Relaxed surfaces of Hf6NiSb2 (P-62m)

Miller indices refer to the conventional cell with roughly a = 7.7 Å, c = 3.6 Å. A slab's termination, or an adsorbate's site, needn't be the most stable one. Unless it was free, the lattice is the bulk crystal's, which may come from another functional.

A (11-20) slab (12 Hf, 2 Ni and 4 Sb atoms), relaxed in RPBE with the first 9 atoms held:
18
Lattice="3.6529 0 0 0 13.4678 0 0 0 21.6925" pbc="T T F"
Hf 0 0 9.229
Hf 0 4.054 9.982
Hf 0 9.414 9.982
Hf 1.826 6.734 10.305
Hf 1.826 1.619 11.388
Hf 1.826 11.849 11.388
Ni 0 0 12.323
Sb 1.826 4.489 12.323
Sb 1.826 8.979 12.323
Hf 1.826 5.106 7.64
Hf 1.826 8.361 7.64
Sb 1.826 2.226 8.346
Ni 0 6.734 8.255
Sb 1.826 11.242 8.346
Hf 0 6.734 12.71
Hf 0 2.511 13.683
Hf 0 10.956 13.683
Hf 1.826 0 14.197

A (11-20) slab (12 Hf, 2 Ni and 4 Sb atoms), relaxed in RPBE with the first 9 atoms held:
18
Lattice="3.6529 0 0 0 13.4678 0 0 0 21.6925" pbc="T T F"
Hf 1.826 5.106 6.39
Hf 1.826 8.361 6.39
Ni 0 6.734 7.005
Sb 1.826 2.226 7.096
Sb 1.826 11.242 7.096
Hf 0 0 7.979
Hf 0 4.054 8.732
Hf 0 9.414 8.732
Hf 1.826 6.734 9.055
Hf 1.826 1.612 10.044
Hf 1.826 11.856 10.044
Ni 0 0 11.051
Sb 1.826 4.466 11.176
Sb 1.826 9.002 11.176
Hf 0 6.734 11.456
Hf 0 2.453 12.393
Hf 0 11.015 12.393
Hf 1.826 0 12.933

A (11-20) slab (12 Hf, 2 Ni and 4 Sb atoms), relaxed in RPBE with the first 9 atoms held:
18
Lattice="3.6529 0 0 0 13.4678 0 0 0 21.6925" pbc="T T F"
Hf 1.826 0 6.246
Hf 0 2.511 6.759
Hf 0 10.956 6.759
Hf 0 6.734 7.733
Ni 0 0 8.12
Sb 1.826 4.489 8.12
Sb 1.826 8.979 8.12
Hf 1.826 1.619 9.055
Hf 1.826 11.849 9.055
Hf 1.826 6.734 10.185
Hf 0 4.043 10.481
Hf 0 9.425 10.481
Hf 0 0 11.1
Sb 1.826 2.205 12.088
Sb 1.826 11.263 12.088
Ni 0 6.734 12.223
Hf 1.826 5.094 12.824
Hf 1.826 8.374 12.824

A (11-20) slab with O added as an adsorbate (24 Hf, 4 Ni, 1 O and 8 Sb atoms), relaxed in RPBE with the first 18 atoms held:
37
Lattice="7.3057 0 0 0 13.4678 0 0 0 21.6925" pbc="T T F"
Hf 1.826 5.106 6.39
Hf 5.479 5.106 6.39
Hf 1.826 8.361 6.39
Hf 5.479 8.361 6.39
Ni 0 6.734 7.005
Ni 3.653 6.734 7.005
Sb 1.826 2.226 7.096
Sb 5.479 2.226 7.096
Sb 1.826 11.242 7.096
Sb 5.479 11.242 7.096
Hf 0 0 7.979
Hf 3.653 0 7.979
Hf 0 4.054 8.732
Hf 3.653 4.054 8.732
Hf 0 9.414 8.732
Hf 3.653 9.414 8.732
Hf 1.826 6.734 9.055
Hf 5.479 6.734 9.055
Hf 1.804 11.869 10.039
Hf 5.502 11.869 10.039
Hf 1.801 1.607 10.052
Hf 5.505 1.607 10.052
Ni 0 13.449 10.899
Ni 3.653 0.017 11.152
Sb 1.837 4.463 11.177
Sb 5.469 4.463 11.177
Sb 1.842 8.999 11.183
Sb 5.464 8.999 11.183
Hf 0 6.733 11.458
Hf 3.653 6.735 11.461
Hf 3.653 11.129 12.312
Hf 3.653 2.395 12.377
Hf 0 2.497 12.404
Hf 0 10.925 12.432
Hf 1.635 13.443 13.016
Hf 5.671 13.443 13.016
O 0 12.424 13.874

A (11-20) slab with O added as an adsorbate (24 Hf, 4 Ni, 1 O and 8 Sb atoms), relaxed in RPBE with the first 18 atoms held:
37
Lattice="7.3057 0 0 0 13.4678 0 0 0 21.6925" pbc="T T F"
Hf 1.826 5.106 6.39
Hf 5.479 5.106 6.39
Hf 1.826 8.361 6.39
Hf 5.479 8.361 6.39
Ni 0 6.734 7.005
Ni 3.653 6.734 7.005
Sb 1.826 2.226 7.096
Sb 5.479 2.226 7.096
Sb 1.826 11.242 7.096
Sb 5.479 11.242 7.096
Hf 0 0 7.979
Hf 3.653 0 7.979
Hf 0 4.054 8.732
Hf 3.653 4.054 8.732
Hf 0 9.414 8.732
Hf 3.653 9.414 8.732
Hf 1.826 6.734 9.055
Hf 5.479 6.734 9.055
Hf 1.805 1.612 10.009
Hf 5.502 1.601 10.08
Hf 1.831 11.851 10.075
Hf 5.463 11.866 10.062
Ni 3.623 0.044 10.922
Sb 1.828 4.476 11.081
Sb 5.498 8.981 11.14
Ni 0.013 0.047 11.25
Sb 5.48 4.439 11.225
Sb 1.811 8.984 11.177
Hf 3.657 6.73 11.457
Hf 7.303 6.719 11.462
Hf 3.681 10.885 12.43
Hf 7.282 11.036 12.377
Hf 0.154 2.454 12.456
Hf 3.512 2.535 12.515
Hf 5.247 13.416 12.866
Hf 2.028 13.408 12.98
O 1.782 1.966 13.641

A (11-20) slab (24 Hf, 4 Ni and 8 Sb atoms), relaxed in RPBE with the first 18 atoms held:
36
Lattice="7.3057 0 0 0 13.4678 0 0 0 21.6925" pbc="T T F"
Hf 1.826 5.106 6.39
Hf 5.479 5.106 6.39
Hf 1.826 8.361 6.39
Hf 5.479 8.361 6.39
Ni 0 6.734 7.005
Ni 3.653 6.734 7.005
Sb 1.826 2.226 7.096
Sb 5.479 2.226 7.096
Sb 1.826 11.242 7.096
Sb 5.479 11.242 7.096
Hf 0 0 7.979
Hf 3.653 0 7.979
Hf 0 4.054 8.732
Hf 3.653 4.054 8.732
Hf 0 9.414 8.732
Hf 3.653 9.414 8.732
Hf 1.826 6.734 9.055
Hf 5.479 6.734 9.055
Hf 1.81 1.608 10.043
Hf 5.496 1.608 10.043
Hf 1.809 11.861 10.044
Hf 5.496 11.861 10.044
Ni 0 0.001 10.907
Ni 3.653 0 11.173
Sb 1.841 4.46 11.181
Sb 5.465 4.46 11.181
Sb 1.84 9.007 11.181
Sb 5.465 9.007 11.181
Hf 0 6.734 11.454
Hf 3.653 6.734 11.455
Hf 3.653 2.334 12.365
Hf 0 2.504 12.431
Hf 0 10.963 12.432
Hf 3.653 11.132 12.364
Hf 1.578 -0.001 12.96
Hf 5.728 -0.001 12.96

A (10-10) slab (12 Hf, 2 Ni and 4 Sb atoms), relaxed in RPBE:
18
Lattice="3.6529 0 0 0 7.7757 0 0 0 27.0932" pbc="T T F"
Hf 0 6.133 7.788
Sb 1.826 3.79 7.867
Hf 1.826 0.866 8.551
Ni 0 0.082 10.15
Hf 0 3.157 10.188
Hf 1.826 5.901 10.2
Hf 1.826 0.98 11.783
Sb 1.826 3.923 12.446
Hf 0 6.27 12.859
Hf 0 2.382 14.234
Sb 1.826 0.035 14.647
Hf 1.826 4.868 15.31
Hf 1.826 2.013 16.893
Ni 0 3.97 16.943
Hf 0 7.044 16.905
Hf 1.826 4.754 18.542
Sb 1.826 7.678 19.226
Hf 0 2.245 19.305

A (10-10) slab with O added as an adsorbate (24 Hf, 4 Ni, 1 O and 8 Sb atoms), relaxed in RPBE with the first 24 atoms held:
37
Lattice="7.3057 0 0 0 7.7757 0 0 0 27.0932" pbc="T T F"
Hf 0 6.133 6.538
Hf 3.653 6.133 6.538
Sb 1.826 3.79 6.617
Sb 5.479 3.79 6.617
Hf 1.826 0.866 7.301
Hf 5.479 0.866 7.301
Ni 0 0.082 8.9
Ni 3.653 0.082 8.9
Hf 0 3.157 8.938
Hf 3.653 3.157 8.938
Hf 1.826 5.901 8.95
Hf 5.479 5.901 8.95
Hf 1.826 0.98 10.533
Hf 5.479 0.98 10.533
Sb 1.826 3.923 11.196
Sb 5.479 3.923 11.196
Hf 0 6.27 11.609
Hf 3.653 6.27 11.609
Hf 0 2.382 12.984
Hf 3.653 2.382 12.984
Sb 1.826 0.035 13.397
Sb 5.479 0.035 13.397
Hf 1.826 4.868 14.06
Hf 5.479 4.868 14.06
Hf 1.825 1.999 15.582
Hf 3.673 7.072 15.635
Hf 7.286 7.069 15.634
Hf 5.481 2.052 15.668
Ni 3.609 3.969 15.75
Ni 0.044 3.973 15.759
Hf 5.473 4.84 17.214
Hf 1.833 4.884 17.37
Sb 1.824 7.73 17.95
Sb 5.482 7.767 17.986
Hf 0.145 2.35 18.132
Hf 3.509 2.345 18.134
O 1.827 3.406 18.878

A (10-10) slab with O added as an adsorbate (24 Hf, 4 Ni, 1 O and 8 Sb atoms), relaxed in RPBE with the first 24 atoms held:
37
Lattice="7.3057 0 0 0 7.7757 0 0 0 27.0932" pbc="T T F"
Hf 0 6.133 6.538
Hf 3.653 6.133 6.538
Sb 1.826 3.79 6.617
Sb 5.479 3.79 6.617
Hf 1.826 0.866 7.301
Hf 5.479 0.866 7.301
Ni 0 0.082 8.9
Ni 3.653 0.082 8.9
Hf 0 3.157 8.938
Hf 3.653 3.157 8.938
Hf 1.826 5.901 8.95
Hf 5.479 5.901 8.95
Hf 1.826 0.98 10.533
Hf 5.479 0.98 10.533
Sb 1.826 3.923 11.196
Sb 5.479 3.923 11.196
Hf 0 6.27 11.609
Hf 3.653 6.27 11.609
Hf 0 2.382 12.984
Hf 3.653 2.382 12.984
Sb 1.826 0.035 13.397
Sb 5.479 0.035 13.397
Hf 1.826 4.868 14.06
Hf 5.479 4.868 14.06
Ni 0 3.922 15.534
Hf 1.762 2.037 15.637
Hf 5.544 2.037 15.637
Hf 0 7.056 15.649
Hf 3.653 7.032 15.668
Ni 3.653 4.014 15.804
Hf 1.638 4.818 17.352
Hf 5.668 4.818 17.352
Hf 3.653 2.342 17.908
Sb 1.853 7.737 17.966
Sb 5.452 7.737 17.966
Hf 0 2.265 18.164
O 0 4.261 18.596
